Relaxed structures from a DFT study of Cl at the coincidence interface of Rh(111) with N-terminated TiN(111)

They can include metastable forms and reference structures, such as a clean host or a free molecule. Learned potentials proposed many of the starting structures, and made any amorphous part.

A periodic cell (ClN52Rh95Ti39), relaxed in r2SCAN with the first 42 atoms held:
187
Lattice="10.7495 0 0 -5.3747 9.3093 0 -5.3747 3.1031 21.6533" pbc="T T T"
Ti 5.374 3.112 17.783
Ti -2.484 3.81 17.783
Ti 0.38 4.551 17.793
Ti 3.301 5.223 17.793
Ti -4.519 5.936 17.786
Ti -1.626 6.723 17.834
Ti 1.259 7.416 17.793
Ti -6.606 8.067 17.834
Ti -0.823 9.596 17.786
Ti -8.7 10.267 17.783
Ti -5.842 10.967 17.786
Ti -2.952 11.709 17.834
Ti -3.728 8.833 17.927
N 0.761 2.892 18.72
N 3.7 3.566 18.724
N -1.254 5.034 18.724
N 1.647 5.73 18.673
N -6.202 6.382 18.72
N -0.368 7.916 18.72
N 2.494 8.59 18.724
N -3.282 7.118 18.843
N -5.437 9.304 18.843
N -2.466 10.077 18.843
N -4.146 4.289 18.853
N 0.416 10.743 18.853
N -7.455 11.467 18.853
Rh -2.357 3.338 20.601
Rh 0.396 3.372 20.629
Rh 3.08 3.438 20.626
Rh -5.03 3.458 20.601
Rh -1.055 5.634 20.626
Rh -6.436 5.826 20.629
Rh -3.788 5.757 20.551
Rh -2.447 7.959 20.623
Rh 0.23 7.992 20.629
Rh -7.835 8.117 20.626
Rh -5.126 8.16 20.623
Rh -1.035 10.319 20.551
Rh -9.172 10.393 20.601
Rh -6.362 10.422 20.551
Rh -3.612 10.38 20.623
Rh 1.647 5.73 20.652
Rh 2.96 1.829 1.132
Rh 0.274 1.86 1.137
Rh 1.594 4.163 1.129
Rh -2.417 6.534 1.127
Rh 0.291 6.547 1.131
Rh 3.007 6.482 1.131
Rh 5.661 6.49 1.131
Rh -1.042 8.843 1.135
Rh 4.349 8.832 1.133
Rh 5.67 1.847 1.157
Rh 8.353 1.858 1.155
Rh 4.304 4.141 1.152
Rh -1.082 4.21 1.15
Rh 6.998 4.176 1.155
Rh -3.743 8.835 1.152
Rh 1.672 8.84 1.151
Rh -1.067 1.069 3.328
Rh 1.618 1.075 3.318
Rh 4.305 1.078 3.328
Rh 6.996 1.07 3.34
Rh -2.409 3.406 3.335
Rh 0.275 3.408 3.32
Rh 2.956 3.403 3.331
Rh 5.647 3.404 3.34
Rh -3.753 5.734 3.326
Rh -1.071 5.74 3.321
Rh 1.618 5.733 3.322
Rh 4.306 5.734 3.32
Rh -5.098 8.056 3.317
Rh -2.412 8.063 3.322
Rh 0.277 8.055 3.321
Rh 2.966 8.052 3.335
Rh -1.083 2.616 5.515
Rh 1.605 2.617 5.509
Rh 4.298 2.624 5.532
Rh 6.983 2.624 5.534
Rh -2.43 4.948 5.52
Rh 5.646 4.95 5.526
Rh 0.256 4.953 5.511
Rh 2.961 4.957 5.498
Rh -3.763 7.279 5.514
Rh -1.085 7.284 5.508
Rh 1.609 7.289 5.515
Rh 4.305 7.279 5.52
Rh -5.11 9.604 5.521
Rh -2.421 9.605 5.517
Rh 0.263 9.616 5.52
Rh 2.952 9.613 5.531
Rh 1.554 4.208 7.615
Rh 0.26 1.811 7.719
Rh 2.936 1.807 7.694
Rh 8.307 1.806 7.725
Rh -1.085 4.149 7.691
Rh 4.331 4.224 7.702
Rh 7.004 4.181 7.734
Rh -2.42 6.492 7.708
Rh 0.236 6.52 7.684
Rh 2.946 6.537 7.698
Rh 5.66 6.54 7.712
Rh -3.774 8.821 7.683
Rh -1.113 8.823 7.713
Rh 1.56 8.834 7.708
Rh 4.274 8.832 7.715
Rh 5.587 1.866 7.75
Cl 2.789 3.715 9.529
Rh -2.382 3.305 9.882
Rh 0.254 3.32 9.887
Rh 5.712 3.478 9.938
Rh -1.078 5.636 9.875
Rh -3.719 5.688 9.946
Rh 1.571 5.815 9.87
Rh 4.344 5.891 9.895
Rh -2.488 7.977 9.916
Rh 0.165 8.013 9.893
Rh -5.148 8.129 9.908
Rh 2.857 8.117 9.886
Rh -3.761 10.324 9.903
Rh 1.45 10.389 9.923
Rh -6.54 10.36 9.97
Rh -1.139 10.393 9.953
N -2.47 10.054 11.646
N -2.002 2.153 11.679
N -4.15 4.34 11.693
N -3.286 7.18 11.687
N -5.351 9.305 11.677
N 0.425 10.698 11.714
N 0.85 2.888 11.782
N -1.229 5.08 11.8
N 4.566 6.42 11.812
N -0.378 7.9 11.812
N 2.553 8.57 11.808
N 3.728 3.557 11.917
N 1.673 5.703 11.853
Ti 7.058 2.634 12.621
Ti 4.152 1.897 12.718
Ti -0.801 3.385 12.67
Ti 4.956 4.74 12.726
Ti -2.905 5.526 12.728
Ti 0.025 6.233 12.723
Ti 2.929 6.902 12.719
Ti -4.951 7.658 12.732
Ti -2.056 8.359 12.726
Ti 0.899 9.066 12.701
Ti -6.964 9.803 12.746
Ti -4.1 10.511 12.726
Ti 2.098 4.028 12.783
N -2.471 3.818 14.025
N 2.083 10.274 14.033
N 2.484 2.37 14.083
N 5.41 3.098 14.054
N 0.419 4.536 14.093
N 3.32 5.26 14.107
N -4.529 5.978 14.067
N -1.651 6.699 14.068
N 1.252 7.405 14.092
N -6.592 8.122 14.073
N -3.709 8.838 14.059
N -0.827 9.554 14.067
N -5.77 10.978 14.053
Ti -4.125 4.287 15.245
Ti 0.441 10.745 15.243
Ti -7.446 11.473 15.235
Ti 0.804 2.848 15.27
Ti 3.738 3.552 15.281
Ti -1.262 5.022 15.257
Ti 1.658 5.733 15.269
Ti -6.172 6.441 15.268
Ti -3.295 7.182 15.29
Ti -0.412 7.899 15.267
Ti 2.51 8.614 15.263
Ti -5.353 9.299 15.291
Ti -2.488 10.025 15.287
N 2.068 4.054 16.44
N -0.002 6.213 16.437
N 2.902 6.926 16.439
N -3.716 2.628 16.464
N -0.837 3.341 16.456
N 4.976 4.769 16.46
N -2.896 5.487 16.468
N -4.949 7.649 16.502
N -2.071 8.36 16.498
N 0.832 9.082 16.455
N -7.03 9.797 16.466
N -4.133 10.495 16.5
N -1.227 11.218 16.473

A periodic cell (ClN52Rh95Ti39), relaxed in r2SCAN with the first 42 atoms held:
187
Lattice="10.7495 0 0 -5.3747 9.3093 0 -5.3747 3.1031 21.6533" pbc="T T T"
Ti 5.374 3.112 17.783
Ti -2.484 3.81 17.783
Ti 0.38 4.551 17.793
Ti 3.301 5.223 17.793
Ti -4.519 5.936 17.786
Ti -1.626 6.723 17.834
Ti 1.259 7.416 17.793
Ti -6.606 8.067 17.834
Ti -0.823 9.596 17.786
Ti -8.7 10.267 17.783
Ti -5.842 10.967 17.786
Ti -2.952 11.709 17.834
Ti -3.728 8.833 17.927
N 0.761 2.892 18.72
N 3.7 3.566 18.724
N -1.254 5.034 18.724
N 1.647 5.73 18.673
N -6.202 6.382 18.72
N -0.368 7.916 18.72
N 2.494 8.59 18.724
N -3.282 7.118 18.843
N -5.437 9.304 18.843
N -2.466 10.077 18.843
N -4.146 4.289 18.853
N 0.416 10.743 18.853
N -7.455 11.467 18.853
Rh -2.357 3.338 20.601
Rh 0.396 3.372 20.629
Rh 3.08 3.438 20.626
Rh -5.03 3.458 20.601
Rh -1.055 5.634 20.626
Rh -6.436 5.826 20.629
Rh -3.788 5.757 20.551
Rh -2.447 7.959 20.623
Rh 0.23 7.992 20.629
Rh -7.835 8.117 20.626
Rh -5.126 8.16 20.623
Rh -1.035 10.319 20.551
Rh -9.172 10.393 20.601
Rh -6.362 10.422 20.551
Rh -3.612 10.38 20.623
Rh 1.647 5.73 20.652
Rh 2.974 1.826 1.132
Rh 0.288 1.861 1.133
Rh 1.609 4.162 1.129
Rh -2.398 6.532 1.131
Rh 0.307 6.548 1.128
Rh 3.023 6.481 1.129
Rh 5.678 6.488 1.133
Rh -3.728 8.834 1.145
Rh -1.026 8.843 1.133
Rh 4.363 8.831 1.131
Rh 5.685 1.847 1.155
Rh 8.367 1.858 1.155
Rh 4.32 4.141 1.152
Rh -1.065 4.21 1.152
Rh 7.015 4.175 1.155
Rh 1.686 8.839 1.152
Rh -1.039 1.069 3.325
Rh 1.645 1.075 3.314
Rh 4.329 1.078 3.325
Rh 7.023 1.071 3.338
Rh -2.379 3.406 3.337
Rh 0.306 3.405 3.321
Rh 2.984 3.401 3.332
Rh 5.675 3.405 3.337
Rh -3.722 5.735 3.324
Rh -1.038 5.738 3.331
Rh 1.647 5.731 3.318
Rh 4.334 5.733 3.321
Rh -5.068 8.057 3.313
Rh -2.384 8.061 3.314
Rh 0.303 8.055 3.32
Rh 2.996 8.053 3.332
Rh -1.046 2.62 5.518
Rh 1.644 2.621 5.522
Rh 4.341 2.624 5.528
Rh 7.022 2.627 5.53
Rh -2.389 4.95 5.527
Rh 0.297 4.95 5.501
Rh 2.999 4.951 5.5
Rh 5.688 4.952 5.517
Rh -3.725 7.285 5.511
Rh -1.042 7.288 5.521
Rh 1.647 7.291 5.5
Rh 4.341 7.283 5.521
Rh -5.069 9.605 5.511
Rh -2.388 9.609 5.51
Rh 0.301 9.619 5.518
Rh 2.99 9.617 5.529
Rh 0.315 1.813 7.705
Rh 8.359 1.813 7.725
Rh 2.993 1.853 7.707
Rh 5.647 1.878 7.725
Rh -1.028 4.144 7.713
Rh 1.651 4.128 7.656
Rh -3.689 4.193 7.724
Rh 4.36 4.209 7.71
Rh -5.041 6.537 7.705
Rh -2.383 6.503 7.708
Rh 0.255 6.531 7.659
Rh 3.034 6.537 7.657
Rh -3.727 8.833 7.687
Rh -1.08 8.844 7.705
Rh 1.609 8.841 7.713
Rh 4.332 8.835 7.708
Cl 1.663 5.724 9.46
Rh -2.334 3.278 9.907
Rh 0.332 3.272 9.89
Rh 3.094 3.43 9.886
Rh 5.761 3.505 9.903
Rh -1.069 5.629 9.886
Rh -3.668 5.705 9.947
Rh 4.437 5.822 9.892
Rh -2.444 7.988 9.914
Rh -5.104 8.145 9.913
Rh 0.174 8.098 9.892
Rh 2.914 8.135 9.887
Rh -6.465 10.343 9.944
Rh -3.64 10.37 9.915
Rh -1.053 10.449 9.943
Rh 1.515 10.407 9.909
N -2.029 2.16 11.695
N -4.171 4.337 11.693
N -3.307 7.177 11.68
N -5.375 9.3 11.679
N -2.501 10.03 11.679
N 0.39 10.701 11.695
N 0.803 2.882 11.798
N 3.652 3.554 11.806
N -1.244 5.085 11.805
N 4.536 6.428 11.799
N -0.4 7.888 11.798
N 2.531 8.558 11.806
N 1.646 5.732 11.965
Ti 7.021 2.63 12.62
Ti 4.114 1.869 12.729
Ti -0.847 3.398 12.68
Ti 4.916 4.741 12.679
Ti -2.933 5.525 12.732
Ti -4.974 7.645 12.736
Ti -2.075 8.351 12.735
Ti 0.87 9.06 12.681
Ti -6.992 9.802 12.731
Ti -4.137 10.509 12.734
Ti 2.03 4.069 12.757
Ti 0.014 6.232 12.756
Ti 2.895 6.896 12.758
N 5.374 3.102 14.029
N -2.495 3.819 14.028
N 2.061 10.275 14.029
N 2.469 2.375 14.079
N 0.392 4.529 14.109
N 3.315 5.246 14.109
N -4.547 5.978 14.06
N -1.671 6.697 14.079
N 1.233 7.419 14.109
N -6.607 8.122 14.08
N -3.728 8.834 14.064
N -0.845 9.554 14.059
N -5.792 10.972 14.06
Ti -4.148 4.284 15.236
Ti 0.422 10.746 15.236
Ti -7.46 11.474 15.236
Ti 0.797 2.846 15.268
Ti 3.724 3.551 15.264
Ti -1.28 5.023 15.265
Ti 1.646 5.731 15.287
Ti -6.18 6.437 15.268
Ti -3.312 7.182 15.293
Ti -0.428 7.909 15.268
Ti 2.496 8.62 15.265
Ti -5.367 9.3 15.293
Ti -2.505 10.021 15.293
N 2.058 4.055 16.44
N -0.011 6.213 16.44
N 2.893 6.925 16.44
N -3.728 2.628 16.461
N -0.848 3.339 16.457
N 4.965 4.767 16.457
N -2.908 5.485 16.468
N -4.96 7.646 16.503
N -2.083 8.36 16.502
N 0.822 9.086 16.456
N -7.039 9.798 16.468
N -4.141 10.495 16.503
N -1.238 11.219 16.468

A periodic cell (ClN52Rh95Ti39), relaxed in r2SCAN with the first 42 atoms held:
187
Lattice="10.7495 0 0 -5.3747 9.3093 0 -5.3747 3.1031 21.6533" pbc="T T T"
Ti 5.374 3.112 17.783
Ti -2.484 3.81 17.783
Ti 0.38 4.551 17.793
Ti 3.301 5.223 17.793
Ti -4.519 5.936 17.786
Ti -1.626 6.723 17.834
Ti 1.259 7.416 17.793
Ti -6.606 8.067 17.834
Ti -0.823 9.596 17.786
Ti -8.7 10.267 17.783
Ti -5.842 10.967 17.786
Ti -2.952 11.709 17.834
Ti -3.728 8.833 17.927
N 0.761 2.892 18.72
N 3.7 3.566 18.724
N -1.254 5.034 18.724
N 1.647 5.73 18.673
N -6.202 6.382 18.72
N -0.368 7.916 18.72
N 2.494 8.59 18.724
N -3.282 7.118 18.843
N -5.437 9.304 18.843
N -2.466 10.077 18.843
N -4.146 4.289 18.853
N 0.416 10.743 18.853
N -7.455 11.467 18.853
Rh -2.357 3.338 20.601
Rh 0.396 3.372 20.629
Rh 3.08 3.438 20.626
Rh -5.03 3.458 20.601
Rh -1.055 5.634 20.626
Rh -6.436 5.826 20.629
Rh -3.788 5.757 20.551
Rh -2.447 7.959 20.623
Rh 0.23 7.992 20.629
Rh -7.835 8.117 20.626
Rh -5.126 8.16 20.623
Rh -1.035 10.319 20.551
Rh -9.172 10.393 20.601
Rh -6.362 10.422 20.551
Rh -3.612 10.38 20.623
Rh 1.647 5.73 20.652
Rh 2.977 1.824 1.132
Rh 0.292 1.852 1.139
Rh 1.612 4.158 1.129
Rh -2.397 6.529 1.13
Rh 0.31 6.544 1.126
Rh 3.025 6.477 1.131
Rh 5.679 6.485 1.135
Rh -1.025 8.839 1.135
Rh 1.687 8.834 1.15
Rh 4.363 8.826 1.134
Rh 5.683 1.842 1.154
Rh 8.364 1.851 1.159
Rh 4.321 4.136 1.152
Rh -1.063 4.208 1.156
Rh 7.014 4.172 1.155
Rh -3.727 8.829 1.152
Rh -1.04 1.064 3.331
Rh 1.641 1.074 3.31
Rh 4.334 1.072 3.33
Rh 7.026 1.065 3.331
Rh -2.38 3.399 3.342
Rh 0.313 3.401 3.322
Rh 2.988 3.401 3.335
Rh 5.674 3.4 3.34
Rh -3.722 5.728 3.328
Rh -1.034 5.722 3.321
Rh 1.652 5.723 3.325
Rh 4.333 5.728 3.325
Rh -5.069 8.05 3.32
Rh 0.308 8.047 3.322
Rh 2.995 8.042 3.336
Rh -2.378 8.054 3.313
Rh -1.047 2.611 5.516
Rh 1.643 2.617 5.518
Rh 4.345 2.599 5.544
Rh 7.021 2.614 5.528
Rh -2.383 4.936 5.521
Rh 0.302 4.94 5.513
Rh 3.002 4.945 5.516
Rh 5.69 4.947 5.519
Rh -3.709 7.28 5.52
Rh -1.026 7.263 5.479
Rh 1.642 7.292 5.528
Rh 4.347 7.275 5.527
Rh -5.076 9.608 5.512
Rh -2.389 9.612 5.482
Rh 0.304 9.605 5.523
Rh 2.988 9.609 5.525
Rh 0.314 1.834 7.715
Rh 8.363 1.8 7.721
Rh 2.995 1.909 7.732
Rh 5.659 1.875 7.723
Rh -1.006 4.129 7.705
Rh -3.681 4.193 7.728
Rh 1.668 4.174 7.707
Rh 4.36 4.209 7.708
Rh -2.364 6.418 7.705
Rh 0.351 6.448 7.701
Rh 2.997 6.507 7.705
Rh 5.691 6.516 7.731
Rh 1.619 8.82 7.696
Rh 4.332 8.816 7.714
Rh -3.797 8.862 7.671
Cl -1.498 8.592 8.059
Rh 1.555 10.365 9.835
Rh -2.315 3.28 9.903
Rh 0.389 3.334 9.895
Rh 3.073 3.476 9.904
Rh 5.748 3.478 9.889
Rh -1.003 5.622 9.89
Rh 1.668 5.719 9.879
Rh 4.362 5.814 9.899
Rh 0.271 8.001 9.938
Rh -5.103 8.106 9.926
Rh 2.913 8.08 9.892
Rh -6.445 10.336 9.949
Rh -3.648 10.376 9.919
Rh -3.675 5.658 9.983
Rh -2.413 7.982 10.075
Rh -1.007 10.509 10.08
N -2.035 2.168 11.685
N -4.179 4.353 11.675
N -3.326 7.171 11.709
N -5.379 9.31 11.669
N -2.503 10.035 11.69
N 0.383 10.694 11.684
N 0.791 2.878 11.803
N 3.655 3.56 11.815
N -1.263 5.087 11.806
N 4.541 6.431 11.801
N -0.413 7.897 11.817
N 2.529 8.574 11.801
N 1.645 5.734 11.854
Ti 7.011 2.636 12.594
Ti -0.858 3.4 12.689
Ti 2.026 4.05 12.736
Ti 4.915 4.747 12.698
Ti -0.011 6.241 12.736
Ti 2.909 6.916 12.733
Ti -4.98 7.657 12.741
Ti 0.866 9.064 12.692
Ti -7.002 9.813 12.727
Ti -4.14 10.508 12.74
Ti 4.102 1.88 12.754
Ti -2.939 5.522 12.755
Ti -2.084 8.354 12.766
N 5.371 3.106 14.026
N -2.499 3.82 14.026
N 2.055 10.278 14.024
N 2.466 2.381 14.074
N 0.396 4.539 14.091
N 3.3 5.254 14.093
N -4.554 5.982 14.064
N -1.673 6.698 14.081
N 1.233 7.408 14.091
N -6.614 8.126 14.072
N -3.734 8.839 14.073
N -0.848 9.556 14.066
N -5.795 10.977 14.057
Ti -4.15 4.282 15.239
Ti 0.42 10.751 15.235
Ti -7.464 11.477 15.232
Ti 0.796 2.851 15.267
Ti 3.715 3.56 15.265
Ti -1.275 5.027 15.264
Ti 1.645 5.734 15.264
Ti -6.186 6.439 15.268
Ti -3.315 7.182 15.297
Ti -0.426 7.909 15.271
Ti 2.492 8.617 15.26
Ti -5.376 9.302 15.292
Ti -2.508 10.028 15.298
N 2.055 4.057 16.438
N -0.012 6.214 16.438
N 2.89 6.928 16.437
N -3.73 2.629 16.463
N -0.849 3.341 16.455
N 4.96 4.769 16.456
N -2.909 5.485 16.469
N -4.963 7.647 16.503
N -2.085 8.362 16.504
N 0.822 9.087 16.456
N -7.043 9.799 16.466
N -4.146 10.498 16.502
N -1.24 11.222 16.469

A periodic cell (ClN52Rh96Ti39), relaxed in r2SCAN with the first 42 atoms held:
188
Lattice="10.7495 0 0 -5.3747 9.3093 0 -5.3747 3.1031 21.6533" pbc="T T T"
Ti 5.374 3.112 17.783
Ti -2.484 3.81 17.783
Ti 0.38 4.551 17.793
Ti 3.301 5.223 17.793
Ti -4.519 5.936 17.786
Ti -1.626 6.723 17.834
Ti 1.259 7.416 17.793
Ti -6.606 8.067 17.834
Ti -0.823 9.596 17.786
Ti -8.7 10.267 17.783
Ti -5.842 10.967 17.786
Ti -2.952 11.709 17.834
Ti -3.728 8.833 17.927
N 0.761 2.892 18.72
N 3.7 3.566 18.724
N -1.254 5.034 18.724
N 1.647 5.73 18.673
N -6.202 6.382 18.72
N -0.368 7.916 18.72
N 2.494 8.59 18.724
N -3.282 7.118 18.843
N -5.437 9.304 18.843
N -2.466 10.077 18.843
N -4.146 4.289 18.853
N 0.416 10.743 18.853
N -7.455 11.467 18.853
Rh -2.357 3.338 20.601
Rh 0.396 3.372 20.629
Rh 3.08 3.438 20.626
Rh -5.03 3.458 20.601
Rh -1.055 5.634 20.626
Rh -6.436 5.826 20.629
Rh -3.788 5.757 20.551
Rh -2.447 7.959 20.623
Rh 0.23 7.992 20.629
Rh -7.835 8.117 20.626
Rh -5.126 8.16 20.623
Rh -1.035 10.319 20.551
Rh -9.172 10.393 20.601
Rh -6.362 10.422 20.551
Rh -3.612 10.38 20.623
Rh 1.647 5.73 20.652
Rh 0.295 1.837 1.119
Rh 2.98 1.798 1.116
Rh 5.692 1.822 1.143
Rh 8.374 1.836 1.144
Rh 1.616 4.133 1.112
Rh 4.327 4.114 1.132
Rh -1.059 4.187 1.138
Rh 7.022 4.154 1.146
Rh -2.391 6.51 1.126
Rh 0.312 6.522 1.117
Rh 3.031 6.455 1.115
Rh 5.687 6.465 1.125
Rh -3.722 8.809 1.144
Rh -1.02 8.817 1.124
Rh 1.693 8.815 1.137
Rh 4.372 8.806 1.12
Rh -1.022 1.023 3.3
Rh 1.661 1.031 3.298
Rh 4.339 1.037 3.305
Rh 7.037 1.028 3.309
Rh -2.369 3.366 3.319
Rh 0.318 3.355 3.303
Rh 2.998 3.365 3.295
Rh 5.687 3.367 3.313
Rh -3.711 5.694 3.315
Rh -1.024 5.694 3.32
Rh 1.666 5.672 3.281
Rh 4.348 5.686 3.3
Rh -5.054 8.011 3.305
Rh -2.371 8.018 3.307
Rh 0.318 8.004 3.294
Rh 3.011 7.997 3.299
Rh 1.662 7.191 5.449
Rh -1.012 2.563 5.469
Rh 1.673 2.569 5.483
Rh 4.34 2.575 5.482
Rh 7.045 2.573 5.492
Rh -2.363 4.895 5.504
Rh 0.33 4.882 5.467
Rh 3.024 4.891 5.486
Rh 5.71 4.895 5.5
Rh -3.704 7.224 5.508
Rh -1.021 7.222 5.5
Rh 4.363 7.218 5.495
Rh -5.045 9.549 5.488
Rh 3.019 9.547 5.466
Rh -2.365 9.557 5.505
Rh 0.314 9.555 5.456
Rh 1.704 8.668 7.545
Rh 8.437 1.754 7.638
Rh 5.652 1.886 7.635
Rh 0.361 1.774 7.662
Rh 3.002 1.808 7.698
Rh -3.648 4.125 7.704
Rh -0.98 4.073 7.658
Rh 1.691 4.114 7.671
Rh 4.377 4.154 7.687
Rh -2.348 6.418 7.702
Rh 0.318 6.378 7.658
Rh 3.025 6.413 7.668
Rh 5.728 6.451 7.698
Rh -1.1 8.723 7.654
Rh 4.376 8.736 7.652
Rh -3.706 8.764 7.672
Cl 0.845 9.777 9.23
Rh -2.243 3.231 9.787
Rh 1.666 5.643 9.848
Rh 2.99 7.944 9.839
Rh -6.29 10.252 9.785
Rh 0.422 3.285 9.87
Rh 3.092 3.419 9.886
Rh 5.805 3.427 9.936
Rh -1.024 5.512 9.89
Rh -3.649 5.602 9.906
Rh 4.387 5.735 9.891
Rh 0.124 7.776 9.899
Rh -2.469 7.9 9.914
Rh -5.076 8.018 9.895
Rh -3.663 10.307 9.862
Rh -1.124 10.423 10.156
Rh 2.146 10.449 10.85
N -4.181 4.351 11.704
N -3.321 7.207 11.687
N -5.417 9.34 11.669
N -2.523 10.07 11.692
N -2.054 2.321 11.823
N 0.767 2.906 11.813
N 3.645 3.584 11.816
N -1.264 5.098 11.829
N 1.645 5.765 11.837
N 4.535 6.461 11.777
N -0.399 7.942 11.841
N 2.486 8.596 11.76
N 0.307 10.759 11.828
Ti 2.017 4.084 12.723
Ti 4.897 4.795 12.695
Ti -2.952 5.558 12.737
Ti -0.014 6.27 12.725
Ti 2.898 6.967 12.721
Ti -4.979 7.683 12.743
Ti -2.098 8.373 12.741
Ti -4.161 10.539 12.733
Ti 4.077 1.924 12.799
Ti 6.961 2.728 12.798
Ti -0.861 3.43 12.763
Ti 0.829 9.097 12.808
Ti -6.971 9.831 12.789
N 2.447 2.408 14.089
N 5.342 3.147 14.076
N -2.514 3.871 14.087
N 0.393 4.565 14.1
N 3.287 5.29 14.083
N -4.564 6.008 14.06
N -1.68 6.723 14.079
N 1.224 7.426 14.102
N -6.619 8.156 14.067
N -3.738 8.862 14.062
N -0.862 9.571 14.1
N 2.055 10.306 14.07
N -5.793 10.997 14.087
Ti 0.797 2.875 15.281
Ti 3.71 3.586 15.276
Ti -4.163 4.333 15.271
Ti -1.287 5.055 15.282
Ti 1.642 5.76 15.262
Ti -6.199 6.468 15.265
Ti -3.325 7.207 15.29
Ti -0.444 7.919 15.281
Ti 2.484 8.644 15.278
Ti -5.371 9.319 15.297
Ti -2.515 10.04 15.3
Ti 0.408 10.77 15.287
Ti -7.474 11.489 15.272
N 2.046 4.074 16.442
N -0.016 6.229 16.444
N 2.889 6.941 16.442
N -3.736 2.647 16.482
N -0.849 3.359 16.467
N 4.95 4.792 16.464
N -2.912 5.506 16.479
N -4.966 7.661 16.504
N -2.092 8.373 16.508
N 0.815 9.096 16.469
N -7.043 9.81 16.48
N -4.149 10.509 16.505
N -1.254 11.237 16.483
